Relaxed structures: Fm-3m KF(100) on R-3m RbHoSe2(10-14)

11 cells of KF(100) on 4 of RbHoSe2(10-14), with [013] along [1-210]; the film is strained by +2.8% and −1.8% in the plane and +0.1% along its normal. The learned potential PET-MAD placed the film on the substrate, for up to three pairs of terminations. DFT then relaxed up to 6 Å on each side of the interface, with the rest of the substrate held and the rest of the film rigid, and the same atoms of each slab alone.

The interface (77 F, 24 Ho, 77 K, 24 Rb and 48 Se atoms), relaxed in r2SCAN+rVV10:
250
Lattice="-8.3524 0 0 -4.1762 -18.5086 0 0 0 48" pbc="T T F"
Se -8.351 -16.04 6.561
Se -4.175 -16.04 6.561
Rb -10.435 -9.531 6.55
Rb -6.259 -9.531 6.55
Se -8.351 -6.786 6.561
Se -4.175 -6.786 6.561
Rb -6.259 -0.276 6.55
Rb -2.083 -0.276 6.55
Ho -10.442 -14.225 7.048
Ho -6.266 -14.225 7.048
Se -8.353 -12.223 7.01
Se -4.177 -12.223 7.01
Ho -6.266 -4.971 7.048
Ho -2.09 -4.971 7.048
Se -8.353 -2.969 7.01
Se -4.177 -2.969 7.01
Se -10.441 -14.158 9.808
Se -6.265 -14.158 9.808
Se -6.265 -4.903 9.808
Se -2.089 -4.903 9.808
Rb -8.352 -16.855 9.877
Rb -4.176 -16.855 9.877
Ho -8.354 -12.146 9.894
Ho -4.178 -12.146 9.894
Rb -8.352 -7.6 9.877
Rb -4.176 -7.6 9.877
Ho -8.354 -2.892 9.894
Ho -4.178 -2.892 9.894
Se -10.442 -10.22 10.103
Se -6.266 -10.22 10.103
Se -6.266 -0.965 10.103
Se -2.089 -0.965 10.103
Se -8.352 -12.234 12.805
Se -4.176 -12.234 12.805
Se -8.352 -2.979 12.805
Se -4.176 -2.979 12.805
Rb -10.441 -14.908 13.025
Rb -6.264 -14.908 13.025
Ho -10.441 -10.281 13.025
Ho -6.264 -10.281 13.025
Rb -6.264 -5.654 13.025
Rb -2.088 -5.654 13.025
Ho -6.264 -1.027 13.025
Ho -2.088 -1.027 13.025
Se -8.352 -17.582 13.245
Se -4.176 -17.582 13.245
Se -8.352 -8.328 13.245
Se -4.176 -8.328 13.245
Se -10.441 -10.349 15.891
Se -6.264 -10.349 15.891
Se -6.264 -1.095 15.891
Se -2.088 -1.095 15.891
Ho -8.352 -17.651 16.112
Ho -4.176 -17.651 16.112
Rb -8.352 -13.024 16.112
Rb -4.176 -13.024 16.112
Ho -8.352 -8.396 16.112
Ho -4.176 -8.396 16.112
Rb -8.352 -3.769 16.112
Rb -4.176 -3.769 16.112
Se -10.441 -15.698 16.332
Se -6.264 -15.698 16.332
Se -6.264 -6.444 16.332
Se -2.088 -6.444 16.332
Se -8.36 -17.702 18.979
Se -4.179 -17.727 19.011
Se -8.345 -8.461 18.988
Se -4.175 -8.449 18.994
Ho -10.478 -15.779 19.184
Ho -6.239 -15.785 19.187
Rb -10.47 -11.106 19.184
Rb -6.236 -11.104 19.195
Ho -6.265 -6.495 19.235
Ho -2.075 -6.491 19.192
Rb -2.09 -1.908 19.173
Se -8.359 -13.807 19.256
Rb -6.259 -1.908 19.252
Se -4.189 -13.833 19.414
Se -8.341 -4.558 19.402
Se -4.177 -4.574 19.399
Ho -8.379 -13.736 21.934
Se -2.05 -6.541 22.035
Se -10.397 -15.736 22.093
Se -6.339 -15.75 22.1
Rb -8.328 -18.449 22.222
Se -6.265 -6.519 22.173
Ho -4.224 -13.809 22.321
Rb -4.074 -9.195 22.305
Rb -8.319 -9.113 22.298
Ho -4.143 -4.593 22.281
Ho -8.394 -4.487 22.307
Rb -12.476 -18.37 22.381
Se -2.105 -2.587 22.436
Se -10.429 -11.926 22.512
Se -6.329 -11.914 22.527
Se -6.241 -2.663 22.609
F -3.975 -5.085 24.422
F -4.334 -14.119 24.494
F -8.648 -4.57 24.486
K -1.708 -6.707 25.232
K -5.527 -16.641 25.369
K -10.353 -15.091 25.387
K -3.562 -11.658 25.445
K -6.335 -4.835 25.389
K -8.043 -1.647 25.381
F -11.455 -17.641 25.498
K -6.975 -13.335 25.505
F -2.834 -9.104 25.479
K -5.37 -8.475 25.488
K -3.157 -2.89 25.46
K -8.639 -10.27 25.55
F -7.78 -7.789 25.62
K -8.941 -18.348 25.653
F -7.941 -15.875 25.699
F -2.185 -0.539 25.663
F -9.464 -12.694 25.829
F -6.065 -10.872 25.837
F -5.598 -2.33 25.92
K -11.41 -17.615 28.129
K -2.682 -9.164 28.108
K -7.659 -7.524 28.144
F -1.749 -6.566 28.111
F -6.615 -4.984 28.124
F -5.463 -16.639 28.173
K -7.973 -15.856 28.215
F -10.491 -15.109 28.184
F -6.944 -13.374 28.221
F -3.602 -11.703 28.201
F -8.593 -10.03 28.236
F -5.122 -8.208 28.151
K -9.056 -4.141 28.226
F -3.139 -3.309 28.163
F -8.179 -1.679 28.17
K -2.232 -0.664 28.198
F -8.908 -18.393 28.256
K -4.517 -14.185 28.256
K -9.471 -12.583 28.276
K -6.083 -10.827 28.282
K -4.165 -5.762 28.253
K -5.654 -2.411 28.319
K -8.913 -18.413 30.846
F -11.381 -17.571 30.846
K -5.496 -16.73 30.846
F -7.964 -15.889 30.846
K -10.431 -15.047 30.846
F -4.547 -14.206 30.846
K -7.015 -13.365 30.846
F -9.482 -12.524 30.846
K -3.598 -11.682 30.846
F -6.065 -10.841 30.846
K -8.533 -10 30.846
F -2.649 -9.158 30.846
K -5.116 -8.317 30.846
F -7.584 -7.476 30.846
K -1.699 -6.634 30.846
F -4.167 -5.793 30.846
K -6.635 -4.952 30.846
F -9.103 -4.111 30.846
K -3.218 -3.269 30.846
F -5.686 -2.428 30.846
K -8.153 -1.587 30.846
F -2.269 -0.745 30.846
F -8.913 -18.413 33.487
K -11.381 -17.571 33.487
F -5.496 -16.73 33.487
K -7.964 -15.889 33.487
F -10.431 -15.047 33.487
K -4.547 -14.206 33.487
F -7.015 -13.365 33.487
K -9.482 -12.524 33.487
F -3.598 -11.682 33.487
K -6.065 -10.841 33.487
F -8.533 -10 33.487
K -2.649 -9.158 33.487
F -5.116 -8.317 33.487
K -7.584 -7.476 33.487
F -1.699 -6.634 33.487
K -4.167 -5.793 33.487
F -6.635 -4.952 33.487
K -9.103 -4.111 33.487
F -3.218 -3.269 33.487
K -5.686 -2.428 33.487
F -8.153 -1.587 33.487
K -2.269 -0.745 33.487
K -8.913 -18.413 36.127
F -11.381 -17.571 36.127
K -5.496 -16.73 36.127
F -7.964 -15.889 36.127
K -10.431 -15.047 36.127
F -4.547 -14.206 36.127
K -7.015 -13.365 36.127
F -9.482 -12.524 36.127
K -3.598 -11.682 36.127
F -6.065 -10.841 36.127
K -8.533 -10 36.127
F -2.649 -9.158 36.127
K -5.116 -8.317 36.127
F -7.584 -7.476 36.127
K -1.699 -6.634 36.127
F -4.167 -5.793 36.127
K -6.635 -4.952 36.127
F -9.103 -4.111 36.127
K -3.218 -3.269 36.127
F -5.686 -2.428 36.127
K -8.153 -1.587 36.127
F -2.269 -0.745 36.127
F -8.912 -18.411 38.781
K -11.372 -17.563 38.769
F -5.495 -16.728 38.781
K -7.955 -15.88 38.769
F -10.431 -15.046 38.781
K -4.538 -14.198 38.769
F -7.014 -13.363 38.781
K -9.473 -12.515 38.769
F -3.597 -11.681 38.781
K -6.056 -10.833 38.769
F -8.533 -9.998 38.781
K -2.64 -9.15 38.769
F -5.116 -8.316 38.781
K -7.575 -7.467 38.769
F -1.699 -6.633 38.781
K -4.158 -5.785 38.769
F -6.634 -4.95 38.781
K -9.094 -4.102 38.769
F -3.217 -3.268 38.781
K -5.677 -2.42 38.769
F -8.153 -1.585 38.781
K -2.26 -0.737 38.769
K -8.913 -18.412 41.411
F -11.383 -17.572 41.39
K -5.496 -16.729 41.411
F -7.966 -15.89 41.39
K -10.432 -15.047 41.411
F -4.549 -14.207 41.39
K -7.015 -13.364 41.411
F -9.485 -12.524 41.39
K -3.598 -11.682 41.411
F -6.068 -10.842 41.39
K -8.534 -9.999 41.411
F -2.651 -9.159 41.39
K -5.117 -8.316 41.411
F -7.586 -7.477 41.39
K -1.7 -6.634 41.411
F -4.169 -5.794 41.39
K -6.635 -4.951 41.411
F -9.105 -4.112 41.39
K -3.218 -3.269 41.411
F -5.688 -2.429 41.39
K -8.154 -1.586 41.411
F -2.271 -0.746 41.39

The strained slab of Fm-3m KF(100) alone (77 F and 77 K atoms), relaxed in r2SCAN+rVV10:
154
Lattice="-8.3524 0 0 -4.1762 -18.5086 0 0 0 30.24" pbc="T T F"
K -8.907 -18.421 7.195
F -11.376 -17.579 7.213
K -5.49 -16.738 7.195
F -7.959 -15.897 7.213
K -10.426 -15.055 7.195
F -4.542 -14.214 7.213
K -7.009 -13.373 7.195
F -9.478 -12.532 7.213
K -3.592 -11.69 7.195
F -6.061 -10.849 7.213
K -8.528 -10.008 7.195
F -2.644 -9.166 7.213
K -5.111 -8.325 7.195
F -7.579 -7.484 7.213
K -1.694 -6.642 7.195
F -4.162 -5.801 7.213
K -6.629 -4.96 7.195
F -9.098 -4.119 7.213
K -3.213 -3.277 7.195
F -5.681 -2.436 7.213
K -8.148 -1.594 7.195
F -2.264 -0.753 7.213
F -8.908 -18.421 9.832
K -11.375 -17.579 9.841
F -5.492 -16.738 9.832
K -7.958 -15.897 9.841
F -10.427 -15.055 9.832
K -4.541 -14.214 9.841
F -7.01 -13.373 9.832
K -9.477 -12.532 9.841
F -3.593 -11.69 9.832
K -6.06 -10.849 9.841
F -8.529 -10.008 9.832
K -2.643 -9.166 9.841
F -5.112 -8.325 9.832
K -7.578 -7.484 9.841
F -1.695 -6.642 9.832
K -4.162 -5.801 9.841
F -6.63 -4.96 9.832
K -9.097 -4.119 9.841
F -3.213 -3.277 9.832
K -5.68 -2.436 9.841
F -8.149 -1.595 9.832
K -2.263 -0.753 9.841
K -8.907 -18.421 12.48
F -11.375 -17.58 12.48
K -5.49 -16.738 12.48
F -7.958 -15.897 12.48
K -10.425 -15.056 12.48
F -4.541 -14.215 12.48
K -7.009 -13.373 12.48
F -9.476 -12.532 12.48
K -3.592 -11.691 12.48
F -6.059 -10.849 12.48
K -8.527 -10.008 12.48
F -2.643 -9.167 12.48
K -5.11 -8.325 12.48
F -7.578 -7.484 12.48
K -1.693 -6.643 12.48
F -4.161 -5.802 12.48
K -6.629 -4.96 12.48
F -9.097 -4.119 12.48
K -3.212 -3.278 12.48
F -5.68 -2.436 12.48
K -8.148 -1.595 12.48
F -2.263 -0.754 12.48
F -8.907 -18.421 15.12
K -11.375 -17.58 15.12
F -5.49 -16.738 15.12
K -7.958 -15.897 15.12
F -10.425 -15.056 15.12
K -4.541 -14.215 15.12
F -7.009 -13.373 15.12
K -9.476 -12.532 15.12
F -3.592 -11.691 15.12
K -6.059 -10.849 15.12
F -8.527 -10.008 15.12
K -2.643 -9.167 15.12
F -5.11 -8.325 15.12
K -7.578 -7.484 15.12
F -1.693 -6.643 15.12
K -4.161 -5.802 15.12
F -6.629 -4.96 15.12
K -9.097 -4.119 15.12
F -3.212 -3.278 15.12
K -5.68 -2.436 15.12
F -8.148 -1.595 15.12
K -2.263 -0.754 15.12
K -8.907 -18.421 17.761
F -11.375 -17.58 17.761
K -5.49 -16.738 17.761
F -7.958 -15.897 17.761
K -10.425 -15.056 17.761
F -4.541 -14.215 17.761
K -7.009 -13.373 17.761
F -9.476 -12.532 17.761
K -3.592 -11.691 17.761
F -6.059 -10.849 17.761
K -8.527 -10.008 17.761
F -2.643 -9.167 17.761
K -5.11 -8.325 17.761
F -7.578 -7.484 17.761
K -1.693 -6.643 17.761
F -4.161 -5.802 17.761
K -6.629 -4.96 17.761
F -9.097 -4.119 17.761
K -3.212 -3.278 17.761
F -5.68 -2.436 17.761
K -8.148 -1.595 17.761
F -2.263 -0.754 17.761
F -8.906 -18.419 20.415
K -11.366 -17.571 20.403
F -5.489 -16.737 20.415
K -7.949 -15.889 20.403
F -10.425 -15.054 20.415
K -4.532 -14.206 20.403
F -7.008 -13.372 20.415
K -9.467 -12.524 20.403
F -3.591 -11.689 20.415
K -6.051 -10.841 20.403
F -8.527 -10.006 20.415
K -2.634 -9.158 20.403
F -5.11 -8.324 20.415
K -7.569 -7.476 20.403
F -1.693 -6.641 20.415
K -4.152 -5.793 20.403
F -6.628 -4.959 20.415
K -9.088 -4.111 20.403
F -3.211 -3.276 20.415
K -5.671 -2.428 20.403
F -8.147 -1.593 20.415
K -2.254 -0.745 20.403
K -8.907 -18.42 23.045
F -11.377 -17.581 23.023
K -5.49 -16.738 23.045
F -7.96 -15.898 23.023
K -10.426 -15.055 23.045
F -4.543 -14.216 23.023
K -7.009 -13.373 23.045
F -9.478 -12.533 23.023
K -3.592 -11.69 23.045
F -6.062 -10.85 23.023
K -8.527 -10.007 23.045
F -2.645 -9.168 23.023
K -5.111 -8.325 23.045
F -7.58 -7.485 23.023
K -1.694 -6.642 23.045
F -4.163 -5.803 23.023
K -6.629 -4.96 23.045
F -9.099 -4.12 23.023
K -3.212 -3.277 23.045
F -5.682 -2.437 23.023
K -8.148 -1.594 23.045
F -2.265 -0.755 23.023
